Relaxed surfaces of BiTe3Sn2 (Cmcm)

Miller indices refer to the conventional cell with roughly a = 4.4 Å, b = 12.4 Å, c = 13.6 Å. A slab's termination, or an adsorbate's site, needn't be the most stable one. Unless it was free, the lattice is the bulk crystal's, which may come from another functional.

A (010) slab (4 Bi, 8 Sn and 12 Te atoms), relaxed in r2SCAN+rVV10:
24
Lattice="4.3537 0 0 0 13.7703 0 0 0 24.1465" pbc="T T F"
Bi 0 10.328 7.277
Sn 0 1.264 7.384
Te 2.177 3.443 7.373
Sn 0 5.621 7.384
Te 2.177 8.075 7.494
Te 2.177 12.58 7.494
Te 0 1.179 10.317
Te 0 5.706 10.317
Te 0 10.328 10.292
Sn 2.177 8.1 10.507
Sn 2.177 12.555 10.507
Bi 2.177 3.443 10.744
Bi 2.177 10.328 13.403
Sn 2.177 1.215 13.64
Sn 2.177 5.67 13.64
Te 0 8.064 13.829
Te 0 12.591 13.829
Te 0 3.443 13.854
Te 2.177 1.19 16.652
Te 2.177 5.695 16.652
Sn 0 8.149 16.763
Te 2.177 10.328 16.773
Sn 0 12.506 16.763
Bi 0 3.443 16.87

A (021) slab (4 Bi, 8 Sn and 12 Te atoms), relaxed in r2SCAN+rVV10 with the first 10 atoms held:
24
Lattice="4.3537 0 0 2.1769 15.1401 0 0 0 25.558" pbc="T T F"
Te 2.177 1.371 10.701
Te 2.177 9.092 11.032
Sn 4.354 6.965 11.771
Sn 2.177 14.56 11.825
Te 4.354 12.321 12.604
Te 2.177 4.911 12.954
Bi 4.354 2.703 13.616
Bi 2.177 10.376 13.84
Te 4.354 8.168 14.503
Te 2.177 0.757 14.852
Te 4.358 2.205 7.163
Bi 2.18 0.247 7.918
Te 2.193 5.331 8.125
Bi 4.376 7.324 8.712
Te 2.177 13.273 9.166
Sn 4.364 3.55 9.803
Sn 4.354 11.14 9.921
Sn 2.177 5.991 15.74
Sn 2.177 13.515 16.003
Te 4.353 4.034 16.349
Sn 2.176 9.928 16.907
Sn 2.177 1.741 17.64
Te 4.353 11.887 17.555
Te 2.177 15.02 18.453

A (041) slab (8 Bi, 16 Sn and 24 Te atoms), relaxed in r2SCAN+rVV10 with the first 22 atoms held:
48
Lattice="4.3537 0 0 2.1769 28.2504 0 0 0 28.9064" pbc="T T F"
Sn 4.354 8.689 11.624
Te 2.177 6.551 12.33
Bi 2.177 20.663 12.273
Te 4.354 18.367 12.474
Sn 4.354 4.318 12.623
Sn 2.177 16.115 13.216
Te 2.177 2.067 13.365
Te 4.354 13.883 13.509
Bi 2.177 28.021 13.566
Sn 2.177 11.745 14.215
Te 4.354 25.865 14.382
Te 4.354 9.394 14.524
Sn 2.177 23.515 14.692
Bi 2.177 7.239 15.34
Te 4.354 21.377 15.398
Te 4.354 4.942 15.542
Sn 2.177 19.144 15.69
Sn 2.177 2.691 16.284
Te 4.354 16.893 16.432
Te 4.354 0.458 16.576
Bi 2.177 14.597 16.633
Sn 4.354 26.571 17.282
Te 4.353 0.672 7.259
Bi 4.354 26.878 7.413
Te 2.177 24.505 8.254
Sn 4.354 22.289 8.525
Te 2.177 19.971 9.143
Sn 4.354 17.904 9.539
Sn 4.353 1.135 10.275
Te 2.177 15.419 10.286
Bi 4.353 13.244 10.543
Te 4.353 27.359 10.492
Sn 2.177 25.044 11.151
Te 2.177 11.028 11.311
Te 4.353 22.843 11.437
Te 4.354 12.417 17.47
Te 2.177 24.231 17.595
Sn 2.177 10.215 17.755
Te 4.355 7.9 18.414
Bi 4.354 22.015 18.363
Sn 2.178 5.874 18.631
Te 2.177 19.84 18.62
Sn 4.354 17.355 19.368
Te 2.177 15.288 19.764
Sn 4.354 12.97 20.382
Te 2.177 10.755 20.652
Bi 4.354 8.381 21.493
Te 2.177 6.337 21.647
